Relaxed surfaces of LiB4 (P2/m)

Miller indices refer to the conventional cell with roughly a = 5.8 Å, b = 4.1 Å, c = 15.6 Å, beta = 100.7°. A slab's termination, or an adsorbate's site, needn't be the most stable one. Unless it was free, the lattice is the bulk crystal's, which may come from another functional.

A (015) slab (160 B and 40 Li atoms), relaxed in r2SCAN:
200
Lattice="5.7473 0 0 2.8132 25.6873 0 0 0 25.7515" pbc="T T F"
Li 7.036 19.142 6.905
Li 1.714 13.998 7.04
Li 1.121 8.887 7.081
B 1.72 11.637 7.515
B 6.849 16.783 7.498
B 1.07 6.491 7.648
B 2.724 10.456 7.615
B 5.873 15.586 7.588
B 2.871 20.703 7.601
B 7.693 21.991 7.62
B 1.551 1.137 7.733
B 4.242 1.147 7.734
B 5.842 5.263 7.656
B 3.616 22.092 7.67
B 2.899 0.246 7.797
B 3.324 11.974 7.836
B 5.249 17.107 7.811
Li 2.753 24.208 7.82
B 5.156 6.704 7.896
B 5.765 1.672 8.04
Li 3.297 5.382 7.985
B 6.364 12.568 8.324
B 2.197 17.706 8.34
B 2.897 1.862 8.362
B 5.748 3.78 8.442
B 2.173 7.45 8.394
B 2.947 9 8.414
B 5.632 14.129 8.367
B 2.939 19.245 8.378
B 4.822 22.916 8.429
B 6.529 22.856 8.396
B 4.6 12.729 8.54
B 3.96 17.824 8.515
Li 5.008 20.531 8.535
B 3.951 7.587 8.569
Li 3.743 15.486 8.639
B 5.728 24.441 8.608
B 1.333 2.498 8.699
Li 4.822 10.376 8.668
B 4.456 2.509 8.752
Li 1.817 10.815 9.601
Li 6.789 15.965 9.577
Li 0.988 5.763 9.722
B 7.027 23.824 9.724
B 1.945 8.525 9.812
B 6.639 13.653 9.758
B 7.702 18.774 9.772
Li 2.325 21.144 9.834
B 4.407 23.85 9.762
B 5.777 1.877 9.928
B 2.913 7.086 9.939
B 5.673 12.213 9.884
B 4.903 13.77 9.926
B 2.921 17.341 9.892
B 3.73 18.873 9.888
B 0.909 3.45 9.975
B 4.937 3.485 10.03
B 3.686 8.638 9.962
B 5.72 22.588 10.039
B 2.822 24.324 10.359
B 5.733 24.435 10.554
B 6.535 9.276 10.832
B 2.055 14.408 10.79
B 6.545 19.549 10.799
B 5.777 0.485 10.916
B 5.721 10.845 10.894
B 3.794 14.508 10.923
B 2.876 15.978 10.871
B 4.85 19.627 10.874
B 2.049 4.206 10.97
B 3.823 4.264 11.045
B 2.896 5.726 10.955
B 4.789 9.386 10.974
B 5.733 21.196 11.036
Li 3.588 1.778 11.209
Li 3.804 12.154 11.225
Li 4.873 17.3 11.174
B 4.163 24.886 11.154
B 7.266 24.928 11.206
Li 4.772 7.054 11.297
Li 6.73 12.66 11.917
Li 1.9 7.577 11.984
Li 0.941 2.456 12.108
Li 2.186 17.979 12.11
B 7.051 20.509 12.11
B 1.89 15.48 12.217
B 4.405 20.553 12.176
B 6.708 10.349 12.253
B 2.847 14.02 12.312
B 3.682 15.542 12.32
B 2.84 24.249 12.305
B 0.926 0.139 12.444
B 2.882 3.781 12.429
B 1.931 5.257 12.357
B 5.75 8.896 12.355
B 4.946 10.434 12.387
B 5.733 19.276 12.435
B 4.973 0.186 12.515
B 3.674 5.334 12.467
B 2.815 21.013 12.791
B 5.745 21.121 12.96
B 6.522 16.261 13.237
B 2.074 11.113 13.284
B 2.865 12.666 13.323
B 4.822 16.308 13.307
B 2.827 22.858 13.317
B 2.065 0.905 13.432
B 2.901 2.427 13.44
B 0.802 6.013 13.365
B 5.745 7.551 13.396
B 3.817 11.19 13.395
B 5.721 17.885 13.446
B 3.857 0.967 13.535
B 4.787 6.098 13.499
Li 4.807 13.991 13.644
B 4.156 21.581 13.575
B 7.257 21.625 13.641
Li 6.375 24.156 13.641
Li 4.765 3.787 13.835
Li 3.847 8.87 13.768
Li 1.944 4.293 14.526
Li 6.723 9.393 14.455
Li 2.159 14.669 14.543
B 7.041 17.207 14.545
B 4.397 17.248 14.598
Li 3.688 24.834 14.578
B 1.924 12.183 14.706
B 2.828 20.938 14.716
B 1.953 1.939 14.829
B 0.958 7.061 14.778
B 2.851 10.721 14.797
B 3.698 12.241 14.782
B 5.718 15.962 14.836
B 2.872 0.469 14.881
B 5.774 5.602 14.858
B 4.96 7.171 14.919
B 3.711 22.507 14.877
B 3.692 2.039 14.962
B 7.763 22.586 14.953
B 2.828 17.699 15.198
B 5.738 17.81 15.393
B 6.558 12.962 15.721
B 2.84 19.546 15.712
B 0.844 2.677 15.826
B 2.061 7.809 15.79
B 2.835 9.361 15.812
B 4.839 12.997 15.777
B 5.718 14.57 15.823
B 5.822 4.234 15.867
B 3.802 7.922 15.939
Li 6.235 20.99 15.917
B 4.831 23.262 15.863
B 5.64 24.794 15.86
B 4.856 2.794 15.994
Li 4.759 10.684 16.029
B 4.154 18.284 15.989
B 7.281 18.311 16.028
B 6.606 23.361 15.98
Li 4.706 0.482 16.175
Li 3.93 5.632 16.15
B 7.038 13.938 16.999
Li 2.004 0.961 17.112
Li 0.925 6.071 17.083
B 4.414 13.949 17.052
B 2.832 17.694 17.144
B 1.147 3.718 17.211
B 1.797 8.86 17.182
Li 3.552 21.603 17.216
B 4.6 24.31 17.237
B 2.801 7.447 17.338
B 5.746 12.667 17.31
B 3.739 19.219 17.322
B 5.862 2.318 17.384
B 5.131 3.879 17.428
B 3.574 8.997 17.358
B 2.851 14.585 17.389
B 7.779 19.279 17.355
B 5.621 22.89 17.374
B 6.364 24.428 17.412
B 5.73 14.775 17.712
Li 2.45 11.065 17.766
B 2.423 4.473 17.915
B 6.338 9.743 17.855
Li 5.808 17.927 17.931
B 3.312 25.027 17.94
B 4.197 15.31 18.019
B 7.253 15.3 18.017
B 2.849 16.201 17.954
B 3.023 5.991 18.137
B 4.677 9.956 18.103
B 5.652 11.184 18.095
B 4.944 20.042 18.081
B 6.615 20.144 18.132
B 5.622 0.861 18.164
B 4.027 4.81 18.236
B 5.689 21.432 18.15
B 7.458 25.351 18.254
Li 4.033 2.449 18.712
Li 4.627 7.56 18.671
Li 7.271 22.992 18.847

A (21-1) slab (160 B and 40 Li atoms), relaxed in r2SCAN:
200
Lattice="10.0314 0 0 4.981 15.4065 0 0 0 25.8831" pbc="T T F"
Li 12.716 13.931 7.021
Li 7.724 13.946 7.236
Li 7.938 4.535 7.536
B 5.556 14.5 7.843
Li 2.777 5.257 7.908
B 10.631 13.097 7.897
B 0.749 0.674 8.018
B 5.674 3.939 8
B 10.411 5.182 8.038
B 4.081 9.398 7.97
B 9.229 12.298 8.032
B 14.241 15.366 7.97
B 5.857 2.402 8.109
B 4.276 3.208 8.116
B 10.626 11.474 8.069
B 9.276 6.264 8.173
B 5.339 10.272 8.171
B 10.869 6.747 8.297
B 3.909 7.773 8.269
B 5.366 8.564 8.542
B 11.184 14.565 8.532
B 6.197 0.89 8.613
B 11.195 3.823 8.63
Li 12.928 11.484 8.618
B 6.178 13.143 8.616
B 7.757 0.013 8.678
B 1.282 2.1 8.677
B 2.774 3.049 8.739
B 6.147 5.398 8.685
B 5.492 6.906 8.656
B 11.139 10.041 8.734
Li 8.722 10.169 8.726
B 6.255 11.431 8.736
B 7.721 6.413 8.843
B 10.964 8.331 8.792
B 12.613 9.115 8.777
B 7.738 12.303 8.768
Li 3.67 0.949 8.885
Li 8.903 2.04 8.856
B 2.384 7.282 8.938
B 6.604 7.849 9.492
Li 9.382 13.593 9.749
Li 14.368 14.101 9.706
B 12.115 14.453 10.023
B 10.666 15.403 10.043
B 7.185 0.843 10.116
B 10.738 3.016 10.095
B 2.198 3.917 10.138
Li 4.606 4.225 10.085
B 7.163 5.217 10.084
B 5.653 12.345 10.084
B 7.131 13.294 10.086
B 2.223 2.182 10.191
B 12.14 10.081 10.217
B 7.183 11.533 10.249
Li 9.606 5.278 10.284
B 5.761 6.256 10.279
B 10.647 9.18 10.257
B 12.225 8.389 10.375
B 7.449 6.849 10.532
B 2.744 6.758 10.58
B 7.474 8.659 10.779
Li 5.153 10.123 10.931
B 7.827 2.116 11.039
B 9.326 3.02 11.029
B 7.786 3.886 10.959
B 12.801 11.398 11.049
B 4.244 12.338 11.024
B 12.724 13.158 10.952
B 7.754 14.567 11.012
B 2.857 0.933 11.116
B 2.816 5.18 11.078
B 9.292 15.391 11.059
B 4.343 6.242 11.222
B 9.238 9.169 11.18
B 7.773 10.258 11.19
Li 10.373 11.318 11.164
Li 0.483 0.994 11.257
Li 5.52 1.932 11.346
B 3.357 7.746 11.74
B 8.293 7.625 11.773
Li 5.996 13.485 12.097
Li 11.058 14.273 12.123
Li 11.179 4.038 12.26
B 7.316 3.059 12.436
B 8.811 3.94 12.405
B 2.32 6.259 12.412
B 12.281 12.324 12.445
B 13.728 13.293 12.395
B 8.767 14.441 12.449
B 8.832 2.189 12.486
B 3.754 5.116 12.496
B 7.299 9.107 12.542
B 3.803 11.524 12.483
B 7.294 15.387 12.465
B 3.865 0.799 12.552
Li 6.278 5.29 12.603
B 8.755 10.178 12.573
B 3.988 6.741 12.95
B 4.209 8.628 12.933
B 9.038 8.57 12.887
B 9.191 6.798 12.996
B 9.473 5.191 13.31
B 10.93 6.261 13.341
Li 11.951 10.079 13.28
B 14.364 14.57 13.331
B 9.462 0.928 13.434
B 5.948 3.045 13.439
B 4.395 3.845 13.4
B 4.443 10.253 13.388
B 10.913 12.309 13.447
B 9.397 13.18 13.397
B 5.885 15.388 13.418
B 4.501 2.075 13.489
B 5.877 9.11 13.471
B 9.418 11.428 13.478
Li 7.05 11.33 13.623
Li 7.171 1.096 13.761
Li 2.202 1.884 13.786
B 4.84 7.622 14.143
B 9.936 7.744 14.11
Li 12.708 13.437 14.537
Li 7.714 14.374 14.626
Li 7.855 4.051 14.719
B 10.456 5.111 14.693
B 8.99 6.199 14.703
B 3.855 9.127 14.661
B 5.428 3.97 14.834
B 5.381 10.189 14.805
B 10.402 13.253 14.844
B 5.34 14.436 14.767
B 13.918 15.384 14.824
B 0.443 0.802 14.871
B 5.505 2.21 14.931
B 3.953 3.031 14.859
B 10.443 11.483 14.924
B 8.903 12.349 14.854
Li 3.044 5.246 14.952
B 10.755 6.709 15.104
B 5.454 8.61 15.303
B 10.779 8.519 15.351
B 6.003 6.979 15.508
B 11.046 3.835 15.634
B 7.582 6.189 15.626
B 12.467 9.113 15.604
Li 8.622 10.091 15.599
B 6.089 5.288 15.667
B 6 11.451 15.745
B 5.975 13.187 15.692
B 1.067 2.075 15.797
B 2.545 3.023 15.799
B 11.066 10.152 15.799
Li 13.623 11.144 15.798
B 7.491 12.352 15.789
B 11.044 14.525 15.768
B 12.543 15.372 15.841
B 6.114 0.915 15.86
Li 8.847 1.776 16.134
Li 3.86 1.268 16.177
B 11.625 7.519 16.391
B 5.813 8.086 16.945
B 10.508 8.956 17.04
Li 9.326 13.329 17.027
Li 14.559 14.419 16.998
B 10.491 3.066 17.115
B 1.942 3.938 17.147
B 7.09 5.327 17.149
B 5.616 6.253 17.107
B 7.265 7.037 17.091
B 5.423 12.32 17.144
Li 9.507 5.2 17.157
B 12.737 8.463 17.228
B 12.082 9.971 17.198
B 6.916 13.269 17.206
B 10.472 15.356 17.205
B 2.02 2.226 17.267
Li 5.301 3.884 17.265
B 2.832 6.804 17.341
B 7.034 11.545 17.253
B 12.032 14.478 17.27
B 7.045 0.804 17.351
B 4.288 7.596 17.614
B 7.36 8.622 17.586
B 2.859 5.097 17.713
B 8.953 9.105 17.71
B 7.603 3.894 17.814
B 7.818 10.187 17.845
B 13.953 12.16 17.767
B 12.372 12.966 17.774
B 3.988 0.003 17.913
B 8.999 3.07 17.851
B 4.116 5.971 17.913
B 12.555 11.429 17.883
B 7.449 14.695 17.865
B 2.642 0.869 18.04
B 7.598 2.272 17.986
Li 5.42 10.112 17.975
Li 10.29 10.834 18.347
Li 0.474 1.423 18.647
Li 5.513 1.438 18.862

A (013) slab (128 B and 32 Li atoms), relaxed in r2SCAN:
160
Lattice="5.7473 0 0 2.8132 19.7345 0 0 0 27.029" pbc="T T F"
B 3.645 15.459 7.25
B 7.778 15.518 7.373
Li 5.834 14.32 7.546
Li 2.804 17.631 7.463
B 2.801 14.131 7.556
B 5.667 17.895 7.588
B 0.983 3.083 7.742
B 4.799 16.503 7.729
B 6.607 16.569 7.814
B 5.134 3.332 7.899
Li 6.04 5.346 7.937
Li 1.751 0.533 8.025
B 5.732 1.886 8.127
B 2.206 4.052 8.2
B 2.844 5.562 8.234
B 3.961 4.35 8.428
B 4.387 10.237 8.685
B 7.056 10.267 8.657
B 2.827 12.932 8.706
B 2.844 10.838 8.86
B 4.687 18.004 8.914
B 5.736 9.374 8.969
B 6.515 18.068 8.998
Li 3.802 2.111 9.216
B 5.724 11.099 9.153
B 5.685 0.697 9.287
Li 2.788 8.159 9.3
B 4.169 11.791 9.305
B 5.632 16.613 9.277
B 7.268 11.814 9.361
Li 3.74 15.111 9.411
B 1.963 5.706 9.604
B 3.837 5.7 9.553
B 3.586 18.976 9.694
B 2.873 4.283 9.844
B 7.596 19.05 9.792
Li 1.006 2.73 9.928
B 5.763 8.189 10.152
B 3.73 13.035 10.288
B 2.007 13.098 10.315
B 6.573 6.623 10.384
B 4.896 6.67 10.386
B 2.858 11.522 10.641
B 5.672 15.506 10.636
Li 7.586 16.873 10.671
B 0.921 0.621 10.767
B 4.908 0.722 10.841
B 4.856 14.036 11.049
B 6.637 14.125 11.089
B 2.862 3.161 11.188
Li 4.916 4.48 11.233
Li 4.696 17.564 11.216
B 2.803 18.968 11.244
B 1.326 7.865 11.387
B 4.429 7.905 11.403
B 2.05 1.639 11.552
B 3.794 1.739 11.616
Li 6.387 11.763 11.803
B 2.853 8.523 11.879
B 2.86 10.442 11.945
B 5.735 6.748 11.995
B 5.761 8.666 12.028
Li 2.225 5.38 12.081
B 4.739 15.421 12.127
B 6.489 15.528 12.192
B 1.535 9.327 12.537
B 4.192 9.273 12.507
B 1.896 3.038 12.645
Li 3.742 12.633 12.581
B 5.694 14.014 12.569
B 2.817 17.923 12.57
Li 6.675 19.307 12.587
B 3.691 3.118 12.708
B 3.617 16.418 12.921
B 7.606 16.534 13
Li 1.004 0.205 13.096
B 2.858 1.651 13.107
B 5.709 5.663 13.291
B 0.763 4.033 13.457
B 4.818 4.1 13.503
B 3.743 10.496 13.526
B 2.051 10.564 13.572
B 2.852 8.934 13.738
B 5.703 12.945 13.922
Li 7.556 14.391 13.933
B 3.767 17.797 14.029
B 7.757 17.913 14.108
B 4.87 11.478 14.321
Li 4.818 1.963 14.448
B 6.664 11.559 14.384
Li 4.699 15.024 14.442
B 2.866 0.582 14.46
B 1.278 5.27 14.492
B 4.368 5.324 14.522
B 2.809 16.408 14.459
B 4.885 18.803 14.837
Li 6.336 9.216 14.948
B 6.635 18.91 14.902
B 2.799 5.93 15.001
B 2.825 7.848 15.034
B 5.701 4.155 15.084
Li 2.174 2.833 15.226
B 5.707 6.074 15.15
B 4.767 12.858 15.413
B 6.511 12.957 15.477
B 1.488 6.731 15.642
B 4.131 6.692 15.627
Li 3.644 10.117 15.796
B 5.699 11.435 15.841
B 2.823 15.363 15.785
Li 6.677 16.767 15.813
B 1.923 0.471 15.94
B 3.705 0.56 15.98
B 3.653 13.874 16.188
B 7.639 13.975 16.262
B 5.703 3.075 16.388
Li 3.788 17.458 16.358
B 5.702 18.825 16.393
B 3.665 7.926 16.643
B 1.988 7.973 16.645
B 0.806 1.498 16.714
B 4.83 1.562 16.741
B 2.798 6.407 16.877
Li 1.807 11.866 17.101
B 5.687 10.313 17.185
B 3.778 15.281 17.237
B 7.787 15.355 17.335
B 6.597 8.891 17.425
B 4.724 8.897 17.476
Li 7.634 19.22 17.618
B 1.293 2.783 17.668
B 4.392 2.805 17.725
Li 5.773 6.438 17.729
B 2.876 13.9 17.742
Li 4.758 12.485 17.813
B 5.742 17.718 17.752
B 2.837 3.497 17.876
B 4.859 16.263 18.031
B 2.824 5.223 18.06
B 6.687 16.327 18.115
B 5.716 3.759 18.169
B 5.733 1.665 18.323
B 4.174 4.36 18.344
B 1.504 4.329 18.372
B 4.599 10.246 18.601
B 5.716 9.035 18.795
B 6.355 10.544 18.829
B 2.829 12.71 18.902
Li 6.809 14.064 19.004
Li 2.521 9.25 19.093
B 3.427 11.264 19.13
B 4.766 17.762 19.215
B 1.83 11.514 19.287
B 6.575 17.828 19.3
B 5.706 16.436 19.441
Li 2.726 0.277 19.483
B 5.759 0.465 19.474
Li 2.823 16.7 19.566
B 3.595 18.813 19.656
B 7.729 18.872 19.779

A (012) slab (96 B and 24 Li atoms), relaxed in r2SCAN:
120
Lattice="5.7473 0 0 2.8132 17.463 0 0 0 24.842" pbc="T T F"
Li 6.129 4.887 7.297
B 2.852 5.128 7.424
B 1.049 2.583 7.567
B 5.196 2.908 7.729
B 2.275 3.64 7.68
B 5.979 11.561 7.709
B 4.039 4.078 7.98
B 4.46 11.148 8.015
B 5.757 1.47 8.105
B 7.271 10.746 8.067
Li 4.541 17.37 8.091
B 5.728 9.986 8.188
B 7.563 12.499 8.221
B 3.539 12.645 8.247
B 5.603 15.048 8.204
Li 3.424 8.891 8.34
Li 2.643 14.917 8.261
B 3.862 5.674 8.637
B 2.043 5.786 8.698
B 2.933 11.093 8.857
B 6.467 13.73 8.884
B 4.666 13.782 8.886
Li 3.66 1.867 8.966
B 5.767 8.507 9.069
B 4.927 6.859 9.229
B 6.619 6.867 9.222
B 2.818 4.349 9.282
B 5.682 0.394 9.393
B 4.702 15.385 9.626
B 6.461 15.422 9.656
Li 0.758 2.627 9.837
B 3.599 16.538 10.139
B 7.584 16.593 10.188
B 1.355 8.043 10.301
B 4.45 8.038 10.336
Li 6.264 11.736 10.294
B 5.602 14.061 10.366
Li 4.8 4.725 10.491
B 2.933 10.487 10.47
B 2.817 3.338 10.739
Li 3.651 12.755 10.691
B 5.768 6.964 10.847
B 0.898 0.658 10.868
B 4.879 0.761 10.89
B 2.885 8.623 10.853
B 5.775 8.843 10.931
Li 2.147 5.701 11.169
B 1.567 9.548 11.304
B 4.22 9.487 11.34
B 2.038 1.844 11.393
B 3.773 1.961 11.391
Li 7.491 14.801 11.645
B 2.785 16.863 11.646
B 5.668 13.36 11.946
B 3.754 10.918 12.015
B 2.062 11.002 11.99
Li 4.658 15.488 11.955
B 1.888 3.414 12.219
B 3.693 3.516 12.214
B 5.708 6.071 12.281
B 2.852 9.457 12.561
B 4.868 12.012 12.628
B 6.673 12.114 12.623
B 4.806 4.609 12.827
Li 3.903 0.039 12.887
B 2.893 2.167 12.896
B 0.752 4.526 12.852
Li 1.069 0.727 13.197
B 2.841 16.127 13.196
B 6.523 13.684 13.449
B 1.247 5.979 13.538
B 4.341 6.04 13.502
B 4.788 13.567 13.451
Li 6.414 9.827 13.673
B 2.785 6.684 13.911
B 5.675 6.905 13.989
B 2.793 8.564 13.995
B 3.682 14.767 13.952
B 7.663 14.869 13.974
B 5.743 12.189 14.102
Li 4.909 2.773 14.151
B 5.628 5.04 14.372
Li 3.761 10.803 14.351
B 2.959 1.467 14.476
Li 2.297 3.792 14.548
B 1.458 7.484 14.541
B 4.11 7.49 14.506
B 3.789 16.397 14.654
B 7.775 16.453 14.703
Li 7.802 12.901 15.005
B 2.1 0.105 15.186
B 3.859 0.142 15.216
B 2.879 15.134 15.449
B 1.941 8.661 15.62
B 3.633 8.668 15.613
B 5.742 11.179 15.56
B 2.793 7.021 15.773
Li 4.901 13.661 15.876
B 3.894 1.745 15.956
B 2.093 1.798 15.958
B 5.628 4.434 15.985
B 6.517 9.741 16.144
B 4.699 9.853 16.205
Li 5.137 6.637 16.502
B 2.957 0.48 16.638
Li 0.17 0.611 16.581
B 5.022 2.882 16.595
B 0.998 3.028 16.621
B 2.832 5.542 16.654
B 2.803 14.058 16.737
B 4.1 4.38 16.827
B 1.289 4.781 16.775
Li 6.833 15.621 16.751
B 4.522 11.449 16.862
B 2.582 3.967 17.133
B 3.364 12.62 17.113
B 6.286 11.888 17.162
B 7.511 12.945 17.275
B 5.709 10.399 17.418
Li 2.431 10.64 17.544

A (110) slab (128 B and 32 Li atoms), relaxed in r2SCAN:
160
Lattice="7.0662 0 0 -2.3865 15.5007 0 0 0 27.4547" pbc="T T F"
B 0.18 12.084 7.556
B -1.673 14.668 7.626
Li 2.868 0.255 7.81
B -0.752 13.351 7.751
B 0.712 0.791 7.88
B 5.457 7.55 7.868
B -1.188 9.182 7.911
Li 2.883 13.57 7.939
B 4.306 8.605 7.973
B 2.996 3.128 8.108
Li 2.868 5.623 8.071
B -0.593 10.742 8.097
B 4.089 15.451 8.174
Li 5.294 4.281 8.328
B 0.571 5.247 8.3
B -0.117 7.923 8.283
B 1.617 2.106 8.375
B 1.469 3.851 8.605
B -0.703 6.249 8.769
B 1.019 6.752 8.76
Li 4.269 10.844 8.777
B 3.008 8.915 8.908
B 0.866 11.359 8.944
B 0.668 13.031 8.921
B 1.327 8.443 9.028
B -0.754 12.018 9.26
B 2.905 15.267 9.325
Li 6.465 1.796 9.41
B 3.045 2.002 9.433
B 1.738 10.023 9.427
B 3.03 3.773 9.672
Li -2.111 14.026 9.691
B 1.468 14.35 9.679
B 2.229 7.343 9.811
B 3.921 0.636 9.966
B 1.607 2.823 10
B 5.348 6.018 10.161
Li -0.645 9.777 10.301
B 3.96 4.906 10.477
B 3.575 6.509 10.492
B 3.06 9.85 10.452
B 3.372 8.236 10.61
Li 0.521 4.931 10.727
B -1.742 12.015 10.693
B 2.889 14.143 10.696
B 1.647 8.804 10.815
B 5.354 0.398 10.954
Li 1.82 0.656 10.974
B 3.962 11.061 11.16
B 3.846 12.813 11.237
Li 0.242 13.077 11.22
B 4.673 7.389 11.349
B 1.505 15.005 11.312
B 0.615 2.59 11.381
B 5.321 4.701 11.441
B 6.31 1.572 11.778
B 6.211 3.342 11.932
B 5.749 6.268 11.937
Li 2.745 3.599 11.966
B 3.998 5.763 12.089
B 0.608 8.656 12.144
Li 1.817 10.814 12.171
B -1.643 11.079 12.177
B -1.151 8.152 12.267
B -1.786 12.847 12.264
B -0.73 9.73 12.735
B 3.936 11.834 12.7
B 0.582 14.862 12.728
Li 4.257 1.271 12.846
B 0.683 1.569 12.811
B -0.093 7.022 12.888
B 0.603 3.319 12.952
Li 2.604 13.742 12.988
B -0.878 14.017 13.099
B 1.624 0.261 13.358
B 6.281 2.35 13.361
B 2.967 5.597 13.436
Li 4.018 9.513 13.522
B 1.543 4.504 13.733
B 1.19 6.133 13.673
B 0.637 9.524 13.722
B 0.989 7.895 13.781
Li 5.227 4.514 13.933
B -0.788 8.431 14.019
B 2.964 11.678 14.094
B 0.556 13.767 14.097
B 3.058 0.011 14.356
Li 6.642 0.286 14.467
B 1.577 10.709 14.503
B 2.273 7.006 14.567
B 1.497 12.458 14.643
Li 4.989 12.756 14.609
B 2.909 4.298 14.719
B -0.789 14.666 14.727
B 5.31 2.194 14.755
B 3.965 1.181 15.191
B 3.331 5.876 15.188
B 3.823 2.949 15.278
Li 0.363 3.214 15.284
B 1.572 5.372 15.311
B 5.248 8.265 15.365
B 3.497 7.76 15.518
Li -0.565 10.429 15.489
B 3.034 10.686 15.522
B 2.936 12.456 15.677
B 3.925 9.327 16.014
B 4.573 6.639 16.106
B 1.565 11.438 16.074
B -1.712 14.523 16.142
Li 1.937 0.951 16.234
B 5.4 1.215 16.218
B 5.284 2.966 16.295
Li 0.36 13.372 16.48
B 3.892 13.63 16.501
B 0.532 5.224 16.64
Li 1.659 9.097 16.728
B 3.922 2.013 16.762
B 5.874 5.792 16.845
B 3.971 15.386 16.759
B 6.186 4.177 17.003
B 5.671 7.519 16.962
B 5.285 9.122 16.978
Li 2.824 4.251 17.153
B 3.898 8.01 17.294
B 0.572 11.205 17.455
B -1.741 13.392 17.488
B -0.049 6.685 17.643
Li 4.291 0.002 17.764
B -0.851 10.255 17.783
B -1.675 15.179 17.775
B 0.442 4.005 18.028
B -0.865 12.026 18.021
Li 2.781 12.232 18.045
B 3.954 14.261 18.129
B 2.934 2.01 18.195
B 0.853 5.585 18.427
B 1.512 0.997 18.534
B 1.313 2.669 18.511
B 6.238 5.113 18.547
Li 4.977 3.184 18.677
B 1.161 7.276 18.694
B 2.883 7.779 18.686
B 0.71 10.177 18.85
Li 3.952 9.747 19.127
B 0.563 11.921 19.08
B 2.296 6.105 19.172
B 1.609 8.781 19.155
B -0.816 10.899 19.347
B 2.771 14.078 19.281
B 2.773 3.286 19.358
Li -0.688 8.405 19.384
Li 6.363 0.458 19.516
B 3.367 4.846 19.543
B 4.939 5.423 19.482
B 3.789 6.478 19.586
B 1.468 13.237 19.575
Li -0.688 13.773 19.645
B 2.932 0.677 19.704
B 1.466 14.86 19.829
B 2 1.944 19.899
